Relaxed structures from a DFT study of Pb on Pt's site at the coherent twin boundary on (111) in Pt (Fm-3m)

They can include metastable forms and reference structures, such as a clean host or a free molecule. Learned potentials proposed many of the starting structures, and made any amorphous part.

A guest at one site (PbPt191), relaxed in r2SCAN:
192
Lattice="8.3613 -4.8274 0 0 9.6548 0 0 0 36.4897" pbc="T T T"
Pt 5.574 -3.218 2.224
Pt 1.398 -0.807 2.22
Pt 4.176 -0.807 2.22
Pt 6.955 -0.797 2.216
Pt 0 1.614 2.22
Pt 2.787 1.609 2.218
Pt 5.574 1.614 2.22
Pt 1.389 4.02 2.22
Pt 4.185 4.02 2.22
Pt 6.98 4.03 2.216
Pt 0 6.437 2.224
Pt 2.787 6.422 2.216
Pt 6.974 -4.015 4.498
Pt 5.564 -1.608 4.498
Pt 8.34 -1.597 4.476
Pt 1.394 0.805 4.489
Pt 4.18 0.805 4.489
Pt 6.961 0.812 4.498
Pt 2.787 3.217 4.489
Pt 5.595 3.23 4.476
Pt 1.39 5.623 4.498
Pt 4.184 5.623 4.498
Pt 0.01 8.047 4.498
Pt 2.787 8.022 4.476
Pt 2.787 -0.022 6.744
Pt 1.375 2.424 6.744
Pt 4.199 2.424 6.744
Pt 6.962 -2.409 6.769
Pt 0.004 0.002 6.774
Pt 5.57 0.002 6.774
Pt 8.354 0.003 6.769
Pt 6.974 2.419 6.769
Pt 2.787 4.823 6.774
Pt 5.581 4.83 6.769
Pt 1.395 7.234 6.769
Pt 4.179 7.234 6.769
Pt 5.574 -3.218 9.085
Pt 8.32 -3.216 9.085
Pt 4.199 -0.841 9.085
Pt 6.968 -0.805 9.085
Pb 2.787 1.609 9.085
Pt 5.615 1.611 9.085
Pt 6.967 4.023 9.085
Pt 1.371 4.057 9.085
Pt 4.203 4.057 9.085
Pt 0 6.437 9.085
Pt 2.787 6.437 9.085
Pt 1.375 8.814 9.085
Pt 6.962 -2.409 11.401
Pt 0.004 0.002 11.396
Pt 2.787 -0.022 11.426
Pt 5.57 0.002 11.396
Pt 8.354 0.003 11.401
Pt 1.375 2.424 11.426
Pt 4.199 2.424 11.426
Pt 6.974 2.419 11.401
Pt 2.787 4.823 11.396
Pt 5.581 4.83 11.401
Pt 1.395 7.234 11.401
Pt 4.179 7.234 11.401
Pt 6.974 -4.015 13.673
Pt 5.564 -1.608 13.673
Pt 8.34 -1.597 13.695
Pt 1.394 0.805 13.682
Pt 4.18 0.805 13.682
Pt 6.961 0.812 13.673
Pt 2.787 3.217 13.682
Pt 5.595 3.23 13.695
Pt 1.39 5.623 13.673
Pt 4.184 5.623 13.673
Pt 0.01 8.047 13.673
Pt 2.787 8.022 13.695
Pt 5.574 -3.218 15.947
Pt 0 6.437 15.947
Pt 1.398 -0.807 15.951
Pt 4.176 -0.807 15.951
Pt 6.955 -0.797 15.954
Pt 0 1.614 15.951
Pt 2.787 1.609 15.953
Pt 5.574 1.614 15.951
Pt 1.389 4.02 15.951
Pt 4.185 4.02 15.951
Pt 6.98 4.03 15.954
Pt 2.787 6.422 15.954
Pt 4.181 -2.414 18.223
Pt 6.967 -2.414 18.223
Pt 0.001 0.001 18.222
Pt 2.787 -0.001 18.224
Pt 5.573 0.001 18.222
Pt 1.393 2.414 18.224
Pt 4.181 2.414 18.224
Pt 6.968 2.414 18.223
Pt 0 4.828 18.223
Pt 2.787 4.826 18.222
Pt 5.575 4.828 18.223
Pt 1.393 7.24 18.223
Pt 6.967 -4.023 20.495
Pt 2.787 -1.61 20.495
Pt 5.574 -1.609 20.495
Pt 1.393 0.804 20.494
Pt 4.181 0.804 20.494
Pt 6.968 0.805 20.495
Pt 0 3.219 20.495
Pt 2.787 3.219 20.494
Pt 5.575 3.219 20.495
Pt 1.393 5.632 20.495
Pt 4.181 5.632 20.495
Pt 0 8.045 20.495
Pt 5.574 -3.218 22.766
Pt 1.394 -0.804 22.765
Pt 4.181 -0.804 22.765
Pt 6.968 -0.805 22.766
Pt 0.001 1.609 22.765
Pt 2.787 1.609 22.765
Pt 5.574 1.609 22.765
Pt 1.394 4.023 22.765
Pt 4.18 4.023 22.765
Pt 6.967 4.023 22.766
Pt 0 6.437 22.766
Pt 2.787 6.437 22.766
Pt 4.181 -2.413 25.033
Pt 6.968 -2.414 25.033
Pt 0 0 25.033
Pt 2.787 0 25.033
Pt 5.574 0 25.033
Pt 1.393 2.414 25.033
Pt 4.181 2.414 25.033
Pt 6.968 2.413 25.033
Pt 0 4.827 25.033
Pt 2.787 4.828 25.033
Pt 5.574 4.827 25.033
Pt 1.393 7.241 25.033
Pt 6.968 -4.023 27.33
Pt 2.787 -1.609 27.33
Pt 5.574 -1.609 27.33
Pt 1.394 0.805 27.33
Pt 4.181 0.805 27.33
Pt 6.968 0.805 27.33
Pt 0 3.218 27.33
Pt 2.787 3.218 27.33
Pt 5.574 3.218 27.33
Pt 1.393 5.632 27.33
Pt 4.181 5.632 27.33
Pt 0 8.046 27.33
Pt 4.181 -2.413 29.628
Pt 6.968 -2.414 29.628
Pt 0 0 29.628
Pt 2.787 0 29.628
Pt 5.574 0 29.628
Pt 1.393 2.414 29.628
Pt 4.181 2.414 29.628
Pt 6.968 2.413 29.628
Pt 0 4.827 29.628
Pt 2.787 4.828 29.628
Pt 5.574 4.827 29.628
Pt 1.393 7.241 29.628
Pt 5.574 -3.218 31.894
Pt 1.394 -0.804 31.895
Pt 4.181 -0.804 31.895
Pt 6.968 -0.805 31.895
Pt 0.001 1.609 31.895
Pt 2.787 1.609 31.895
Pt 5.574 1.609 31.895
Pt 1.394 4.023 31.895
Pt 4.18 4.023 31.895
Pt 6.967 4.023 31.895
Pt 0 6.437 31.894
Pt 2.787 6.437 31.895
Pt 6.967 -4.023 34.165
Pt 2.787 -1.61 34.165
Pt 5.574 -1.609 34.165
Pt 1.393 0.804 34.167
Pt 4.181 0.804 34.167
Pt 6.968 0.805 34.165
Pt 0 3.219 34.165
Pt 2.787 3.219 34.167
Pt 5.575 3.219 34.165
Pt 1.393 5.632 34.165
Pt 4.181 5.632 34.165
Pt 0 8.045 34.165
Pt 4.181 -2.414 36.438
Pt 6.967 -2.414 36.438
Pt 0.001 0.001 36.438
Pt 2.787 -0.001 36.436
Pt 5.573 0.001 36.438
Pt 1.393 2.414 36.436
Pt 4.181 2.414 36.436
Pt 6.968 2.414 36.438
Pt 0 4.828 36.438
Pt 2.787 4.826 36.438
Pt 5.575 4.828 36.438
Pt 1.393 7.24 36.438

A guest at one site (PbPt191), relaxed in r2SCAN:
192
Lattice="8.3613 -4.8274 0 0 9.6548 0 0 0 36.4897" pbc="T T T"
Pt 5.555 -3.207 2.203
Pt 1.394 -0.805 2.22
Pt 4.176 -0.798 2.22
Pt 6.964 -0.812 2.22
Pt 0 1.609 2.22
Pt 2.806 1.62 2.203
Pt 5.583 1.61 2.22
Pt 1.397 4.015 2.22
Pt 4.186 4.03 2.22
Pt 6.968 4.023 2.22
Pt 0 6.414 2.203
Pt 2.779 6.437 2.22
Pt 6.953 -4.015 4.478
Pt 2.787 -1.609 4.5
Pt 5.572 -1.608 4.495
Pt 1.408 0.813 4.478
Pt 4.183 0.806 4.495
Pt 6.968 0.802 4.495
Pt 0 3.219 4.5
Pt 2.789 3.22 4.495
Pt 5.574 3.218 4.5
Pt 1.394 5.629 4.495
Pt 4.178 5.633 4.495
Pt 0 8.029 4.478
Pt 4.183 -2.415 6.777
Pt 6.953 -2.385 6.783
Pb 0 0 6.834
Pt 2.819 -0.001 6.783
Pt 5.574 0 6.775
Pt 1.408 2.442 6.783
Pt 4.178 2.412 6.777
Pt 6.951 2.387 6.783
Pt 0 4.83 6.777
Pt 2.787 4.827 6.775
Pt 5.542 4.826 6.783
Pt 1.411 7.214 6.783
Pt 5.588 -3.226 9.095
Pt 1.438 -0.83 9.143
Pt 4.199 -0.816 9.094
Pt 6.968 -0.783 9.094
Pt 2.773 1.601 9.095
Pt 5.555 1.598 9.094
Pt 0 1.661 9.143
Pt 1.393 4.045 9.094
Pt 4.162 4.012 9.094
Pt 6.923 3.997 9.143
Pt 2.806 6.426 9.094
Pt 0 6.453 9.095
Pt 4.168 -2.406 11.4
Pt 6.955 -2.415 11.416
Pt 0 0 11.414
Pt 2.793 0.012 11.416
Pt 5.574 0 11.401
Pt 1.407 2.413 11.416
Pt 4.193 2.421 11.4
Pt 6.975 2.403 11.416
Pt 0 4.813 11.4
Pt 2.787 4.827 11.401
Pt 5.569 4.839 11.416
Pt 1.386 7.23 11.416
Pt 6.967 -4.022 13.683
Pt 2.782 -1.606 13.677
Pt 5.567 -1.608 13.675
Pt 1.395 0.805 13.683
Pt 4.185 0.81 13.675
Pt 6.97 0.798 13.675
Pt 0 3.213 13.677
Pt 2.794 3.22 13.675
Pt 5.579 3.221 13.677
Pt 1.391 5.625 13.675
Pt 4.176 5.637 13.675
Pt 0 8.044 13.683
Pt 5.572 -3.217 15.948
Pt 1.394 -0.805 15.95
Pt 4.18 -0.803 15.945
Pt 6.967 -0.806 15.945
Pt 0 1.609 15.95
Pt 2.79 1.611 15.948
Pt 5.576 1.609 15.945
Pt 1.394 4.021 15.945
Pt 4.182 4.024 15.945
Pt 6.968 4.023 15.95
Pt 0 6.433 15.948
Pt 2.785 6.437 15.945
Pt 4.18 -2.413 18.219
Pt 6.967 -2.414 18.219
Pt 0 0 18.22
Pt 2.787 0 18.219
Pt 5.574 0 18.218
Pt 1.394 2.414 18.219
Pt 4.181 2.414 18.219
Pt 6.968 2.413 18.219
Pt 0 4.827 18.219
Pt 2.787 4.827 18.218
Pt 5.574 4.828 18.219
Pt 1.393 7.241 18.219
Pt 6.968 -4.023 20.492
Pt 2.787 -1.609 20.491
Pt 5.574 -1.609 20.491
Pt 1.393 0.804 20.492
Pt 4.18 0.804 20.491
Pt 6.968 0.805 20.491
Pt 0 3.218 20.491
Pt 2.787 3.218 20.491
Pt 5.574 3.218 20.491
Pt 1.394 5.632 20.491
Pt 4.181 5.632 20.491
Pt 0 8.046 20.492
Pt 5.574 -3.218 22.762
Pt 1.394 -0.805 22.763
Pt 4.18 -0.804 22.761
Pt 6.968 -0.805 22.761
Pt 0 1.609 22.763
Pt 2.787 1.609 22.762
Pt 5.574 1.609 22.761
Pt 1.394 4.023 22.761
Pt 4.181 4.023 22.761
Pt 6.968 4.023 22.763
Pt 0 6.436 22.762
Pt 2.787 6.437 22.761
Pt 4.18 -2.414 25.028
Pt 6.968 -2.414 25.029
Pt 0 0 25.031
Pt 2.787 0 25.029
Pt 5.574 0 25.028
Pt 1.394 2.413 25.029
Pt 4.181 2.414 25.028
Pt 6.968 2.414 25.029
Pt 0 4.827 25.028
Pt 2.787 4.827 25.028
Pt 5.574 4.828 25.029
Pt 1.393 7.241 25.029
Pt 6.967 -4.023 27.328
Pt 2.787 -1.609 27.327
Pt 5.574 -1.609 27.325
Pt 1.394 0.805 27.328
Pt 4.181 0.805 27.325
Pt 6.968 0.804 27.325
Pt 0 3.218 27.327
Pt 2.788 3.219 27.325
Pt 5.575 3.218 27.327
Pt 1.394 5.631 27.325
Pt 4.18 5.632 27.325
Pt 0 8.045 27.328
Pt 4.182 -2.414 29.623
Pt 6.968 -2.414 29.624
Pt 0 0 29.626
Pt 2.787 -0.001 29.624
Pt 5.574 0 29.622
Pt 1.393 2.414 29.624
Pt 4.179 2.413 29.623
Pt 6.967 2.414 29.624
Pt 0 4.829 29.623
Pt 2.787 4.827 29.622
Pt 5.575 4.827 29.624
Pt 1.394 7.242 29.624
Pt 5.574 -3.218 31.891
Pt 1.394 -0.805 31.894
Pt 4.181 -0.805 31.889
Pt 6.968 -0.804 31.889
Pt 0 1.61 31.894
Pt 2.787 1.609 31.891
Pt 5.574 1.609 31.889
Pt 1.394 4.023 31.889
Pt 4.18 4.023 31.889
Pt 6.967 4.023 31.894
Pt 0 6.436 31.891
Pt 2.787 6.436 31.889
Pt 6.968 -4.023 34.162
Pt 2.787 -1.609 34.162
Pt 5.575 -1.609 34.16
Pt 1.393 0.804 34.162
Pt 4.181 0.804 34.16
Pt 6.967 0.805 34.16
Pt 0 3.218 34.162
Pt 2.787 3.219 34.16
Pt 5.574 3.218 34.162
Pt 1.394 5.632 34.16
Pt 4.181 5.631 34.16
Pt 0 8.046 34.162
Pt 4.171 -2.408 36.428
Pt 6.965 -2.416 36.434
Pt 0 0 36.439
Pt 2.786 0.004 36.434
Pt 5.574 0 36.434
Pt 1.396 2.411 36.434
Pt 4.191 2.42 36.428
Pt 6.972 2.412 36.434
Pt 0 4.816 36.428
Pt 2.787 4.827 36.434
Pt 5.575 4.831 36.434
Pt 1.39 7.24 36.434

A guest at one site (PbPt191), relaxed in r2SCAN:
192
Lattice="8.3613 -4.8274 0 0 9.6548 0 0 0 36.4897" pbc="T T T"
Pt 5.569 -3.216 2.224
Pt 8.342 -3.207 2.195
Pt 4.181 -0.805 2.227
Pt 6.963 -0.801 2.224
Pt 2.807 1.62 2.195
Pt 5.579 1.612 2.224
Pt 1.394 4.023 2.227
Pt 4.185 4.026 2.224
Pt 6.968 4.023 2.227
Pt 0 6.431 2.224
Pt 2.788 6.431 2.224
Pt 1.394 8.828 2.195
Pt 5.573 -1.609 4.513
Pt 8.345 -1.582 4.513
Pb 1.394 0.805 4.516
Pt 4.212 0.805 4.513
Pt 6.968 0.805 4.513
Pt 2.803 3.245 4.513
Pt 5.575 3.219 4.513
Pt 8.346 3.191 4.513
Pt 1.394 5.631 4.513
Pt 4.181 5.632 4.513
Pt 6.936 5.632 4.513
Pt 2.802 8.018 4.513
Pt 6.967 -2.413 6.796
Pt 2.807 -0.012 6.828
Pt 5.579 -0.002 6.8
Pt 8.36 0.005 6.8
Pt 1.394 2.437 6.828
Pt 4.182 2.414 6.796
Pt 6.964 2.41 6.8
Pt 2.788 4.833 6.8
Pt 5.569 4.826 6.8
Pt 8.341 4.816 6.828
Pt 1.394 7.24 6.796
Pt 4.185 7.238 6.8
Pt 1.394 -0.802 9.105
Pt 4.211 -0.822 9.124
Pt 6.983 -0.806 9.104
Pt 0.002 1.608 9.105
Pt 2.785 1.608 9.105
Pt 5.565 1.597 9.104
Pt 8.355 1.624 9.104
Pt 4.165 4.021 9.104
Pt 6.938 4.005 9.124
Pt 1.394 4.058 9.124
Pt 5.584 6.424 9.104
Pt 2.793 6.451 9.104
Pt 6.969 -2.414 11.403
Pt 2.788 -0.001 11.4
Pt 5.578 0 11.411
Pt 8.36 0.003 11.411
Pt 1.394 2.415 11.4
Pt 4.18 2.413 11.403
Pt 6.966 2.411 11.411
Pt 2.788 4.831 11.411
Pt 5.571 4.827 11.411
Pt 8.36 4.827 11.4
Pt 1.394 7.242 11.403
Pt 4.183 7.238 11.411
Pt 6.969 -4.023 13.672
Pt 2.786 -1.608 13.672
Pt 5.575 -1.61 13.676
Pt 1.394 0.805 13.668
Pt 4.179 0.805 13.672
Pt 6.968 0.805 13.675
Pt 0.001 3.217 13.672
Pt 2.786 3.217 13.672
Pt 5.573 3.218 13.676
Pt 1.394 5.633 13.676
Pt 4.181 5.632 13.675
Pt 0.001 8.047 13.672
Pt 5.574 -3.218 15.943
Pt 1.394 -0.804 15.942
Pt 4.18 -0.804 15.943
Pt 6.968 -0.805 15.943
Pt 0 1.609 15.942
Pt 2.787 1.609 15.942
Pt 5.574 1.609 15.943
Pt 1.394 4.022 15.943
Pt 4.181 4.023 15.943
Pt 6.969 4.023 15.943
Pt 0 6.436 15.943
Pt 2.787 6.436 15.943
Pt 4.18 -2.414 18.215
Pt 6.968 -2.414 18.215
Pt 0 0 18.214
Pt 2.787 0 18.214
Pt 5.574 0 18.215
Pt 1.394 2.413 18.214
Pt 4.18 2.414 18.215
Pt 6.968 2.414 18.215
Pt 0 4.827 18.215
Pt 2.787 4.827 18.215
Pt 5.574 4.828 18.215
Pt 1.394 7.241 18.215
Pt 6.968 -4.023 20.487
Pt 2.787 -1.609 20.487
Pt 5.574 -1.609 20.487
Pt 1.394 0.805 20.487
Pt 4.181 0.804 20.487
Pt 6.968 0.805 20.487
Pt 0 3.218 20.487
Pt 2.787 3.218 20.487
Pt 5.574 3.218 20.487
Pt 1.394 5.632 20.487
Pt 4.181 5.632 20.487
Pt 0 8.046 20.487
Pt 5.574 -3.218 22.758
Pt 1.394 -0.804 22.758
Pt 4.181 -0.805 22.758
Pt 6.968 -0.805 22.758
Pt 0 1.609 22.758
Pt 2.787 1.609 22.758
Pt 5.574 1.609 22.758
Pt 1.394 4.023 22.758
Pt 4.18 4.023 22.758
Pt 6.968 4.023 22.758
Pt 0 6.437 22.758
Pt 2.787 6.437 22.758
Pt 4.181 -2.414 25.025
Pt 6.968 -2.414 25.025
Pt 0 0 25.025
Pt 2.787 0 25.025
Pt 5.574 0 25.025
Pt 1.394 2.414 25.025
Pt 4.18 2.413 25.025
Pt 6.968 2.414 25.025
Pt 0 4.828 25.025
Pt 2.787 4.828 25.025
Pt 5.574 4.827 25.025
Pt 1.394 7.242 25.025
Pt 6.968 -4.023 27.323
Pt 2.787 -1.609 27.323
Pt 5.575 -1.609 27.322
Pt 1.394 0.805 27.323
Pt 4.18 0.804 27.323
Pt 6.968 0.805 27.321
Pt 0 3.218 27.323
Pt 2.787 3.218 27.323
Pt 5.574 3.218 27.322
Pt 1.394 5.633 27.322
Pt 4.181 5.632 27.321
Pt 0 8.046 27.323
Pt 4.181 -2.414 29.619
Pt 6.967 -2.413 29.62
Pt 0 0 29.621
Pt 2.788 0 29.621
Pt 5.574 0 29.619
Pt 1.394 2.414 29.621
Pt 4.181 2.414 29.62
Pt 6.968 2.414 29.619
Pt 0 4.827 29.619
Pt 2.787 4.827 29.619
Pt 5.574 4.827 29.619
Pt 1.394 7.24 29.62
Pt 5.574 -3.218 31.886
Pt 1.394 -0.805 31.887
Pt 4.18 -0.804 31.888
Pt 6.968 -0.804 31.886
Pt 0 1.609 31.887
Pt 2.787 1.609 31.887
Pt 5.575 1.609 31.886
Pt 1.394 4.022 31.888
Pt 4.181 4.023 31.886
Pt 6.969 4.023 31.888
Pt 0 6.436 31.886
Pt 2.787 6.436 31.886
Pt 6.968 -4.019 34.157
Pt 5.563 -1.603 34.153
Pt 8.358 -1.612 34.157
Pt 1.394 0.805 34.159
Pt 4.18 0.809 34.157
Pt 6.968 0.805 34.16
Pt 2.791 3.216 34.157
Pt 5.585 3.224 34.153
Pt 1.394 5.62 34.153
Pt 4.181 5.632 34.16
Pt 0.004 8.044 34.157
Pt 2.783 8.044 34.157
Pt 6.947 -2.401 36.416
Pt -0.001 0 36.43
Pt 2.788 0 36.43
Pt 5.569 0.007 36.436
Pt 8.358 -0.008 36.436
Pt 1.394 2.414 36.43
Pt 4.202 2.426 36.416
Pt 6.976 2.414 36.436
Pt 2.791 4.819 36.436
Pt 5.579 4.835 36.436
Pt 1.394 7.217 36.416
Pt 4.172 7.242 36.436

A guest at one site (PbPt191), relaxed in r2SCAN:
192
Lattice="8.3613 -4.8274 0 0 9.6548 0 0 0 36.4897" pbc="T T T"
Pt 5.574 -3.218 2.239
Pt 8.33 -3.218 2.239
Pt 4.196 -0.832 2.239
Pt 6.968 -0.804 2.239
Pb 2.787 1.609 2.236
Pt 5.606 1.609 2.239
Pt 1.378 4.05 2.239
Pt 4.197 4.05 2.239
Pt 6.968 4.023 2.239
Pt 0 6.437 2.239
Pt 2.787 6.436 2.239
Pt 1.378 8.823 2.239
Pt 2.787 -1.61 4.525
Pt 5.578 -1.612 4.527
Pt 6.972 0.802 4.527
Pt -0.001 3.219 4.525
Pt 5.575 3.219 4.525
Pt 8.357 3.215 4.527
Pt 1.393 5.637 4.527
Pt 4.181 5.637 4.527
Pt 6.963 5.63 4.527
Pt 1.375 0.794 4.557
Pt 4.199 0.794 4.557
Pt 2.787 3.24 4.557
Pt 4.184 -2.406 6.801
Pt 6.972 -2.42 6.801
Pt 2.787 -0.001 6.808
Pt 5.594 -0.012 6.82
Pt 1.392 2.414 6.808
Pt 4.182 2.414 6.808
Pt 6.963 2.407 6.801
Pt 0.008 4.827 6.801
Pt 5.566 4.827 6.801
Pt 8.341 4.816 6.82
Pt 2.787 4.851 6.82
Pt 1.39 7.248 6.801
Pt 5.574 -3.218 9.101
Pt 1.389 -0.802 9.105
Pt 4.185 -0.802 9.105
Pt 6.979 -0.811 9.11
Pt 0 1.604 9.105
Pt 2.787 1.609 9.103
Pt 5.574 1.604 9.105
Pt 1.398 4.025 9.105
Pt 4.176 4.025 9.105
Pt 6.957 4.017 9.11
Pt 0 6.437 9.101
Pt 2.787 6.449 9.11
Pt 4.181 -2.413 11.402
Pt 6.968 -2.415 11.402
Pt 0 0 11.403
Pt 2.787 0 11.401
Pt 5.575 0 11.403
Pt 1.394 2.414 11.401
Pt 4.181 2.414 11.401
Pt 6.968 2.413 11.402
Pt 0.001 4.828 11.402
Pt 2.787 4.828 11.403
Pt 5.573 4.828 11.402
Pt 1.393 7.242 11.402
Pt 6.968 -4.022 13.669
Pt 2.787 -1.61 13.669
Pt 5.573 -1.609 13.669
Pt 1.394 0.805 13.669
Pt 4.18 0.805 13.669
Pt 6.967 0.805 13.669
Pt 0 3.218 13.669
Pt 2.787 3.218 13.669
Pt 5.575 3.218 13.669
Pt 1.393 5.631 13.669
Pt 4.181 5.631 13.669
Pt 0.001 8.046 13.669
Pt 5.574 -3.218 15.939
Pt 1.394 -0.805 15.939
Pt 4.181 -0.805 15.939
Pt 6.967 -0.804 15.939
Pt 0 1.609 15.939
Pt 2.787 1.609 15.939
Pt 5.574 1.609 15.939
Pt 1.393 4.023 15.939
Pt 4.181 4.023 15.939
Pt 6.968 4.023 15.939
Pt 0 6.437 15.939
Pt 2.787 6.436 15.939
Pt 4.181 -2.414 18.211
Pt 6.968 -2.414 18.211
Pt 0 0 18.211
Pt 2.787 0 18.212
Pt 5.574 0 18.211
Pt 1.394 2.414 18.212
Pt 4.181 2.414 18.212
Pt 6.968 2.414 18.211
Pt 0 4.827 18.211
Pt 2.787 4.827 18.211
Pt 5.574 4.827 18.211
Pt 1.393 7.241 18.211
Pt 6.968 -4.023 20.483
Pt 2.787 -1.609 20.484
Pt 5.574 -1.609 20.483
Pt 1.394 0.805 20.484
Pt 4.181 0.805 20.484
Pt 6.968 0.804 20.483
Pt 0 3.218 20.484
Pt 2.787 3.218 20.484
Pt 5.574 3.218 20.484
Pt 1.394 5.632 20.483
Pt 4.18 5.632 20.483
Pt 0 8.046 20.483
Pt 5.574 -3.218 22.753
Pt 1.394 -0.805 22.754
Pt 4.181 -0.805 22.754
Pt 6.968 -0.805 22.754
Pt 0 1.609 22.754
Pt 2.787 1.609 22.756
Pt 5.574 1.609 22.754
Pt 1.394 4.023 22.754
Pt 4.181 4.023 22.754
Pt 6.968 4.023 22.754
Pt 0 6.437 22.753
Pt 2.787 6.437 22.754
Pt 4.18 -2.414 25.021
Pt 6.968 -2.413 25.021
Pt 0.001 0.001 25.022
Pt 2.787 0 25.023
Pt 5.573 0.001 25.022
Pt 1.394 2.414 25.023
Pt 4.18 2.414 25.023
Pt 6.968 2.414 25.021
Pt 0 4.827 25.021
Pt 2.787 4.826 25.022
Pt 5.575 4.827 25.021
Pt 1.394 7.241 25.021
Pt 6.967 -4.023 27.318
Pt 2.787 -1.61 27.318
Pt 5.574 -1.609 27.318
Pt 1.393 0.804 27.321
Pt 4.181 0.804 27.321
Pt 6.968 0.805 27.318
Pt 0 3.219 27.318
Pt 2.787 3.219 27.321
Pt 5.575 3.219 27.318
Pt 1.393 5.632 27.318
Pt 4.181 5.632 27.318
Pt 0 8.045 27.318
Pt 4.181 -2.414 29.615
Pt 6.967 -2.414 29.615
Pt 0.001 0 29.616
Pt 2.787 -0.001 29.616
Pt 5.573 0 29.616
Pt 1.393 2.414 29.616
Pt 4.181 2.414 29.616
Pt 6.968 2.414 29.615
Pt 0 4.828 29.615
Pt 2.787 4.826 29.616
Pt 5.574 4.828 29.615
Pt 1.393 7.241 29.615
Pt 5.574 -3.218 31.886
Pt 1.398 -0.807 31.883
Pt 4.177 -0.807 31.883
Pt 6.957 -0.798 31.878
Pt 0 1.614 31.883
Pt 2.787 1.609 31.884
Pt 5.574 1.614 31.883
Pt 1.39 4.02 31.883
Pt 4.184 4.02 31.883
Pt 6.979 4.029 31.878
Pt 0 6.437 31.886
Pt 2.787 6.424 31.878
Pt 8.34 -1.597 34.14
Pt 5.595 3.23 34.14
Pt 2.787 8.021 34.14
Pt 6.973 -4.016 34.16
Pt 5.565 -1.608 34.16
Pt 1.393 0.804 34.153
Pt 4.181 0.804 34.153
Pt 6.963 0.812 34.16
Pt 2.787 3.219 34.153
Pt 1.39 5.624 34.16
Pt 4.184 5.624 34.16
Pt 0.009 8.046 34.16
Pt 6.963 -2.411 36.438
Pt 0 0 36.441
Pt 2.787 -0.023 36.408
Pt 5.575 0 36.441
Pt 8.357 0.003 36.438
Pt 1.373 2.425 36.408
Pt 4.201 2.425 36.408
Pt 6.973 2.416 36.438
Pt 2.787 4.828 36.441
Pt 5.579 4.831 36.438
Pt 1.393 7.236 36.438
Pt 4.181 7.236 36.438
